Relaxed structures from a DFT study of Zn at the Σ5 (001) twist grain boundary in bcc Mo

They can include metastable forms and reference structures, such as a clean host or a free molecule. Learned potentials proposed many of the starting structures, and made any amorphous part.

A slab (Mo163Zn), relaxed in r2SCAN with the first 32 atoms held:
164
Lattice="9.9636 0 0 0 9.9636 0 0 0 38.3" pbc="T T F"
Mo 6.091 0.108 15.738
Mo 8.925 0.887 15.743
Mo 5.013 2.987 15.703
Mo 1.109 5.09 15.738
Mo 3.943 5.869 15.743
Mo 0.031 7.969 15.703
Mo 1.841 2.189 15.95
Mo 8.189 3.787 15.952
Mo 6.823 7.171 15.95
Mo 3.207 8.769 15.952
Mo 3.747 1.057 17.239
Mo 6.282 4.921 17.241
Mo 8.729 6.039 17.239
Mo 1.3 9.903 17.241
Mo 6.525 2.136 17.725
Mo 3.495 3.86 17.706
Mo 1.543 7.118 17.725
Mo 8.477 8.842 17.706
Mo 9.441 1.721 18.032
Mo 0.591 4.265 18.031
Mo 4.458 6.703 18.032
Mo 5.572 9.247 18.031
Mo 1.653 2.368 19.405
Mo 8.374 3.621 19.4
Mo 6.635 7.35 19.405
Mo 3.392 8.603 19.4
Mo 7.506 0.505 19.589
Mo 4.61 1.551 19.585
Mo 5.417 4.436 19.588
Mo 2.524 5.487 19.589
Mo 9.592 6.533 19.585
Mo 0.435 9.418 19.588
Mo 8.781 1.108 6.501
Mo 2.245 1.882 6.504
Mo 4.791 3.1 6.501
Mo 8.227 3.877 6.504
Mo 0.805 5.093 6.5
Mo 4.244 5.868 6.5
Mo 6.786 7.081 6.504
Mo 0.256 7.86 6.502
Mo 2.802 9.073 6.504
Mo 6.235 9.852 6.501
Mo 1.017 0.007 7.946
Mo 4.032 0.987 7.945
Mo 6.993 1.999 7.942
Mo 0.048 2.98 7.94
Mo 3.008 3.991 7.942
Mo 6.025 4.974 7.945
Mo 8.987 5.984 7.946
Mo 2.04 6.968 7.943
Mo 5.001 7.979 7.941
Mo 8.019 8.96 7.943
Mo 6.013 0.001 9.538
Mo 8.999 0.994 9.539
Mo 5.012 2.988 9.534
Mo 8.007 3.983 9.549
Mo 1.025 4.986 9.538
Mo 4.023 5.973 9.537
Mo 7.005 6.976 9.549
Mo 0.037 7.971 9.535
Mo 2.029 1.992 9.55
Mo 3.021 8.967 9.55
Mo 4.015 0.996 11.111
Mo 7.005 1.995 11.098
Mo 0.034 2.988 11.098
Mo 3.024 3.982 11.099
Mo 6.017 4.98 11.109
Mo 8.995 5.979 11.109
Mo 2.025 6.977 11.099
Mo 5.015 7.97 11.098
Mo 8.007 8.964 11.099
Mo 1.034 9.962 11.111
Mo 6.012 0.007 12.675
Mo 9 0.988 12.675
Mo 2.017 1.996 12.721
Mo 5.014 2.99 12.665
Mo 8.016 3.981 12.72
Mo 1.026 4.992 12.673
Mo 4.023 5.967 12.673
Mo 6.996 6.978 12.721
Mo 0.034 7.969 12.665
Mo 3.031 8.962 12.721
Mo 7.006 2.013 14.229
Mo 0.033 2.987 14.222
Mo 3.026 3.965 14.229
Mo 2.024 6.994 14.23
Mo 5.016 7.972 14.223
Mo 8.007 8.947 14.229
Mo 1.072 0.006 14.261
Mo 3.977 0.988 14.26
Mo 6.051 4.99 14.26
Mo 8.961 5.968 14.259
Mo 2.522 0.503 21.051
Mo 9.5 1.535 21.057
Mo 6.527 2.494 21.066
Mo 3.5 3.497 21.066
Mo 0.528 4.455 21.053
Mo 7.505 5.486 21.054
Mo 4.518 6.52 21.053
Mo 1.544 7.475 21.071
Mo 8.482 8.477 21.063
Mo 5.509 9.438 21.056
Mo 1.529 2.488 22.621
Mo 8.5 3.504 22.618
Mo 6.511 7.47 22.62
Mo 3.516 8.484 22.621
Mo 7.505 0.506 22.655
Mo 4.518 1.501 22.655
Mo 5.509 4.489 22.654
Mo 2.523 5.488 22.657
Mo 9.502 6.485 22.658
Mo 0.528 9.471 22.657
Mo 2.52 0.503 24.195
Mo 9.496 1.504 24.199
Mo 6.512 2.498 24.195
Mo 3.52 3.495 24.205
Mo 0.533 4.49 24.194
Mo 7.505 5.484 24.199
Mo 4.515 6.49 24.195
Mo 1.529 7.48 24.216
Mo 8.5 8.472 24.201
Mo 5.511 9.472 24.199
Mo 7.512 0.509 25.8
Mo 4.522 1.495 25.798
Mo 1.528 2.498 25.784
Mo 8.497 3.502 25.791
Mo 5.503 4.49 25.798
Mo 2.518 5.491 25.801
Mo 9.505 6.489 25.8
Mo 6.511 7.48 25.783
Mo 3.514 8.471 25.793
Mo 0.533 9.471 25.8
Mo 2.523 0.497 27.339
Mo 9.487 1.507 27.334
Mo 6.509 2.499 27.312
Mo 3.529 3.491 27.337
Mo 0.53 4.502 27.337
Mo 7.501 5.478 27.337
Mo 4.508 6.484 27.338
Mo 8.51 8.477 27.341
Mo 5.516 9.484 27.334
Mo 1.528 7.481 27.375
Mo 1.527 2.498 28.898
Mo 6.508 7.479 28.897
Mo 7.484 0.504 28.982
Mo 4.513 1.523 28.982
Mo 8.505 3.478 28.982
Mo 5.533 4.495 28.981
Mo 2.514 5.45 28.963
Mo 9.459 6.496 28.966
Mo 3.559 8.469 28.966
Mo 0.538 9.514 28.965
Mo 6.506 2.501 30.32
Mo 2.496 0.571 30.413
Mo 9.602 1.548 30.413
Mo 3.413 3.452 30.415
Mo 0.556 4.43 30.411
Mo 7.463 5.593 30.414
Mo 4.578 6.51 30.413
Zn 1.53 7.482 30.448
Mo 8.439 8.453 30.416
Mo 5.555 9.368 30.41
Mo 1.527 2.502 31.776
Mo 6.509 7.481 31.776
